Relaxed surfaces of Ti3Mn2FeN (F-43m)

Miller indices refer to the conventional cell with roughly a = 11.2 Å. A slab's termination, or an adsorbate's site, needn't be the most stable one. Unless it was free, the lattice is the bulk crystal's, which may come from another functional.

A (111) slab (16 Fe, 32 Mn, 16 N and 48 Ti atoms), relaxed in r2SCAN with the first 42 atoms held:
112
Lattice="7.895 0 0 0 13.7122 0 0 0 26.1253" pbc="T T F"
Ti 3.947 0.572 11.5
Ti 2.456 3.169 11.505
Ti 5.439 3.169 11.505
Ti 0 7.428 11.5
Ti 1.491 10.025 11.505
Ti 6.404 10.025 11.505
N 1.974 1.165 11.917
N 5.921 1.165 11.917
Mn 0 4.524 11.889
N 3.947 4.592 11.917
N 1.973 8.021 11.917
N 5.922 8.021 11.917
N 0 11.448 11.917
Mn 3.947 11.38 11.889
Ti 0 1.729 12.314
Ti 2.467 6.023 12.32
Ti 5.428 6.023 12.32
Ti 3.947 8.585 12.314
Ti 1.48 12.879 12.32
Ti 6.415 12.879 12.32
Mn 1.277 3.876 13.826
Mn 6.618 3.876 13.826
Mn 0 6.064 13.805
Mn 2.671 10.732 13.826
Mn 5.224 10.732 13.826
Mn 3.947 12.92 13.805
Ti 2.456 1.452 13.943
Ti 5.439 1.452 13.943
Ti 3.947 4.049 13.948
Ti 1.491 8.308 13.943
Ti 6.404 8.308 13.943
Ti 0 10.905 13.948
Fe 0 0.028 14.392
Fe 3.947 6.884 14.392
Mn 0 2.27 15.09
N 3.947 2.32 15.144
Mn 3.947 9.126 15.09
N 0 9.176 15.144
Mn 1.958 5.807 15.186
Mn 5.937 5.807 15.186
Mn 1.99 12.663 15.186
Mn 5.905 12.663 15.186
Mn 2.616 1.489 7.086
Mn 5.279 1.489 7.086
Mn 3.947 3.761 7.08
Mn 1.331 8.345 7.086
Mn 6.564 8.345 7.086
Mn 0 10.617 7.08
Ti 0 1.77 7.663
Fe 0 4.564 7.737
Ti 2.436 5.953 7.689
Ti 5.459 5.953 7.689
Ti 3.947 8.626 7.663
Fe 3.947 11.42 7.737
Ti 1.511 12.809 7.689
Ti 6.384 12.809 7.689
Mn 0 6.827 8.522
Mn 3.947 13.683 8.522
N 0 0.001 8.697
Mn 2.003 3.443 8.671
Mn 5.892 3.443 8.671
N 3.947 6.857 8.697
Mn 1.945 10.299 8.671
Mn 5.95 10.299 8.671
Mn 3.947 2.29 9.355
Mn 0 9.146 9.355
Ti 1.473 0.881 9.932
Ti 6.422 0.881 9.932
Ti 3.947 5.158 9.948
Ti 2.474 7.737 9.932
Ti 5.421 7.737 9.932
Ti 0 12.014 9.948
Fe 0 3.118 10.01
Fe 1.273 5.327 9.994
Fe 6.622 5.327 9.994
Fe 3.947 9.974 10.01
Fe 2.674 12.183 9.994
Fe 5.221 12.183 9.994
Mn 0 4.611 15.916
Mn 3.947 11.468 15.917
Ti 3.947 0.6 16.311
Ti 2.45 3.203 16.291
Ti 5.445 3.203 16.291
Ti 0 7.456 16.311
Ti 1.497 10.059 16.291
Ti 6.398 10.059 16.291
Fe 1.266 0.774 16.55
Fe 6.629 0.774 16.55
Fe 3.947 5.448 16.554
Fe 2.682 7.63 16.55
Fe 5.213 7.63 16.55
Fe 0 12.305 16.554
Ti 0 2.944 17.864
Ti 1.498 5.485 17.915
Ti 6.397 5.485 17.915
Ti 3.947 9.8 17.864
Ti 2.45 12.342 17.914
Ti 5.445 12.342 17.914
N 3.947 0.047 18.417
N 1.954 3.485 18.404
N 5.941 3.485 18.404
N 0 6.903 18.418
N 1.993 10.341 18.404
N 5.902 10.341 18.404
Ti 2.5 1.501 18.617
Ti 5.395 1.501 18.617
Ti 3.947 4 18.614
Ti 1.447 8.358 18.615
Ti 6.448 8.358 18.615
Ti 0 10.857 18.615
Mn 0 0.041 18.709
Mn 3.947 6.896 18.709

A (111) slab (16 Fe, 32 Mn, 16 N and 48 Ti atoms), relaxed in r2SCAN with the first 42 atoms held:
112
Lattice="7.895 0 0 0 13.7122 0 0 0 26.1286" pbc="T T F"
Mn 0 6.816 10.94
Mn 3.947 13.672 10.94
N 0 0.009 10.994
Mn 1.99 3.497 11.037
Mn 5.905 3.497 11.037
N 3.947 6.865 10.994
Mn 1.958 10.353 11.037
Mn 5.937 10.353 11.037
Mn 3.947 2.283 11.743
Mn 0 9.139 11.743
Ti 1.48 0.871 12.205
Ti 6.415 0.871 12.205
Ti 3.947 5.165 12.211
Ti 2.467 7.727 12.205
Ti 5.428 7.727 12.205
Ti 0 12.021 12.211
Fe 0 3.111 12.318
Fe 1.269 5.324 12.324
Fe 6.626 5.324 12.324
Fe 3.947 9.968 12.318
Fe 2.678 12.18 12.324
Fe 5.217 12.18 12.324
Ti 3.947 0.572 13.805
Ti 2.456 3.169 13.81
Ti 5.439 3.169 13.81
Ti 0 7.428 13.805
Ti 1.491 10.025 13.81
Ti 6.404 10.025 13.81
N 1.974 1.165 14.223
N 5.921 1.165 14.223
Mn 0 4.524 14.194
N 3.947 4.592 14.223
N 1.973 8.021 14.223
N 5.922 8.021 14.223
N 0 11.448 14.223
Mn 3.947 11.38 14.194
Ti 0 1.729 14.62
Ti 2.467 6.023 14.626
Ti 5.428 6.023 14.626
Ti 3.947 8.585 14.62
Ti 1.48 12.879 14.626
Ti 6.415 12.879 14.626
Ti 1.416 0.8 7.546
Ti 6.479 0.8 7.546
Mn 3.947 2.22 7.455
Ti 3.947 5.137 7.549
Ti 2.531 7.656 7.546
Ti 5.364 7.656 7.546
Mn 0 9.076 7.455
Ti 0 11.993 7.549
N 0 2.31 7.713
N 1.96 5.681 7.712
N 5.935 5.681 7.712
N 3.947 9.166 7.713
N 1.988 12.537 7.712
N 5.907 12.537 7.712
Ti 1.446 3.718 8.232
Ti 6.449 3.718 8.232
Ti 0 6.232 8.211
Ti 2.502 10.574 8.232
Ti 5.393 10.574 8.232
Ti 3.947 13.088 8.211
Mn 2.661 1.559 9.602
Mn 5.234 1.559 9.602
Mn 3.947 3.728 9.598
Mn 1.286 8.415 9.602
Mn 6.609 8.415 9.602
Mn 0 10.584 9.598
Ti 0 1.761 9.876
Ti 2.435 5.99 9.86
Ti 5.46 5.99 9.86
Ti 3.947 8.618 9.876
Ti 1.513 12.846 9.86
Ti 6.382 12.846 9.86
Fe 0 4.59 10.193
Fe 3.947 11.446 10.193
Ti 2.457 1.445 16.235
Ti 5.438 1.445 16.235
Mn 1.287 3.879 16.165
Mn 6.608 3.879 16.165
Ti 3.947 4.068 16.221
Mn 0 6.033 16.16
Ti 1.491 8.302 16.235
Ti 6.404 8.302 16.235
Mn 2.661 10.735 16.165
Mn 5.234 10.735 16.165
Ti 0 10.924 16.221
Mn 3.947 12.889 16.16
Fe 0 0.016 16.689
Fe 3.947 6.872 16.689
Mn 0 2.3 17.361
Mn 3.947 9.156 17.361
N 3.947 2.326 17.453
Mn 1.973 5.821 17.529
Mn 5.922 5.821 17.529
N 0 9.182 17.453
Mn 1.975 12.677 17.529
Mn 5.92 12.677 17.529
Ti 2.482 3.237 18.507
Ti 5.413 3.237 18.507
Mn 0 4.626 18.472
Ti 1.465 10.093 18.507
Ti 6.43 10.093 18.507
Mn 3.947 11.483 18.472
Ti 3.947 0.627 18.585
Ti 0 7.483 18.585
Fe 1.25 0.822 18.814
Fe 6.645 0.822 18.814
Fe 2.697 7.679 18.814
Fe 5.198 7.679 18.814
Fe 3.947 5.452 18.886
Fe 0 12.308 18.886

A (110) slab (16 Fe, 32 Mn, 16 N and 48 Ti atoms, net moment 8.3 μB), relaxed in r2SCAN with the first 42 atoms held:
112
Lattice="7.895 0 0 0 11.2114 0 0 0 29.2205" pbc="T T F"
Mn 0 9.297 12.574
Fe 3.947 10.305 12.567
Ti 1.48 2.803 12.778
Ti 6.415 2.803 12.778
Ti 2.456 5.606 12.789
Ti 5.439 5.606 12.789
Mn 3.947 1.329 13.287
N 0 1.401 13.272
Mn 0 6.935 13.255
N 3.947 7.007 13.271
Ti 1.491 0 13.754
Ti 6.404 0 13.754
Ti 2.467 8.409 13.765
Ti 5.428 8.409 13.765
Mn 3.947 3.691 13.968
Fe 0 4.699 13.976
Mn 2.671 1.915 15.245
Mn 5.224 1.915 15.245
Ti 0 2.126 15.245
Mn 1.99 4.277 15.245
Mn 5.905 4.277 15.245
Ti 3.947 6.317 15.245
Fe 1.269 6.512 15.245
Fe 6.626 6.512 15.245
Ti 0 9.085 15.245
N 1.973 9.81 15.245
N 5.922 9.81 15.245
Ti 3.947 10.5 15.245
Mn 3.947 3.691 16.522
Fe 0 4.699 16.514
Ti 1.491 0 16.736
Ti 6.404 0 16.736
Ti 2.467 8.409 16.725
Ti 5.428 8.409 16.725
Mn 3.947 1.329 17.203
N 0 1.401 17.218
Mn 0 6.935 17.235
N 3.947 7.007 17.219
Ti 1.48 2.803 17.712
Ti 6.415 2.803 17.712
Ti 2.456 5.606 17.701
Ti 5.439 5.606 17.701
Mn 2.657 1.758 7.134
Mn 5.238 1.758 7.134
Mn 2.013 4.3 7.113
Mn 5.882 4.3 7.113
Fe 1.258 6.6 7.381
Fe 6.637 6.6 7.381
Ti 3.947 10.348 7.448
Ti 0 2.312 7.515
Ti 3.947 6.344 7.452
Ti 0 9.198 7.493
N 1.959 9.864 7.503
N 5.936 9.864 7.503
Mn 3.947 3.658 8.426
Fe 0 4.64 8.557
Ti 2.451 8.411 8.855
Ti 5.444 8.411 8.855
Ti 1.529 11.2 8.94
Ti 6.366 11.2 8.94
Mn 3.947 1.284 9.241
N 0 1.384 9.329
Mn 0 6.925 9.315
N 3.947 7.006 9.34
Ti 1.488 2.803 9.836
Ti 6.407 2.803 9.836
Ti 2.453 5.586 9.787
Ti 5.442 5.586 9.787
Mn 0 9.307 10.045
Fe 3.947 10.312 10.046
Ti 0 0.724 11.307
Fe 2.678 0.911 11.291
Fe 5.217 0.911 11.291
Ti 3.947 3.473 11.259
N 1.975 4.201 11.288
N 5.919 4.201 11.288
Ti 0 4.884 11.304
Mn 1.278 7.501 11.292
Mn 6.617 7.501 11.292
Ti 3.947 7.729 11.294
Mn 1.95 9.869 11.321
Mn 5.945 9.869 11.321
Fe 3.947 10.299 17.914
Mn 0 9.276 17.959
Ti 0 0.716 19.143
Ti 3.947 7.757 19.114
Fe 2.678 0.906 19.224
Fe 5.217 0.906 19.224
Ti 3.947 3.442 19.186
N 1.992 4.186 19.197
N 5.903 4.186 19.197
Ti 0 4.889 19.227
Mn 1.276 7.478 19.236
Mn 6.619 7.478 19.236
Mn 1.979 9.844 19.156
Mn 5.915 9.844 19.156
Ti 2.478 5.638 20.593
Ti 5.417 5.638 20.593
Mn 0 9.33 20.583
Fe 3.947 10.287 20.566
Ti 1.45 2.798 20.67
Ti 6.445 2.798 20.67
N 0 1.408 21.221
N 3.947 7.001 21.217
Mn 3.947 1.441 21.332
Mn 0 6.923 21.289
Ti 1.546 0.087 21.39
Ti 6.349 0.087 21.39
Ti 2.488 8.396 21.42
Ti 5.407 8.396 21.42
Fe 0 4.686 21.797
Mn 3.947 3.843 22.094

A (100) slab (8 Fe, 16 Mn, 8 N and 24 Ti atoms, net moment 7.1 μB), relaxed in r2SCAN with the first 21 atoms held:
56
Lattice="7.895 0 0 0 7.895 0 0 0 25.1998" pbc="T T F"
Ti 0 0 10.829
Mn 2.671 0 11.041
Mn 5.224 0 11.041
N 0 1.973 11.555
Mn 3.947 1.958 11.627
N 0 5.922 11.555
Mn 3.947 5.937 11.627
Fe 2.678 3.947 12.049
Fe 5.217 3.947 12.049
Ti 0 3.947 12.244
Ti 1.491 1.491 12.956
Ti 6.404 1.491 12.956
Ti 1.491 6.404 12.956
Ti 6.404 6.404 12.956
Ti 3.947 0 13.667
Fe 3.947 2.678 13.862
Fe 3.947 5.217 13.862
Mn 1.958 3.947 14.285
Mn 5.937 3.947 14.285
N 1.973 0 14.357
N 5.922 0 14.357
Ti 2.477 2.519 7.474
Ti 5.418 2.519 7.474
Ti 2.477 5.376 7.474
Ti 5.418 5.376 7.474
Fe 0 1.338 8.067
Fe 0 6.557 8.067
Ti 0 3.947 8.174
Mn 1.911 0 8.666
Mn 5.984 0 8.666
N 1.991 3.947 8.786
N 5.904 3.947 8.786
Mn 3.947 1.313 9.182
Mn 3.947 6.582 9.182
Ti 3.947 3.947 9.547
Ti 1.486 2.463 10.17
Ti 6.409 2.463 10.17
Ti 1.486 5.432 10.17
Ti 6.409 5.432 10.17
Mn 0 2.673 14.861
Mn 0 5.222 14.861
Ti 0 0 15.051
Ti 2.444 1.488 15.756
Ti 5.451 1.488 15.756
Ti 2.444 6.407 15.756
Ti 5.451 6.407 15.756
Ti 3.947 3.947 16.361
Mn 1.301 3.947 16.763
Mn 6.593 3.947 16.763
N 3.947 1.905 16.991
N 3.947 5.99 16.991
Mn 0 1.89 17.18
Mn 0 6.005 17.18
Ti 3.947 0 17.632
Fe 1.208 0 17.731
Fe 6.687 0 17.731
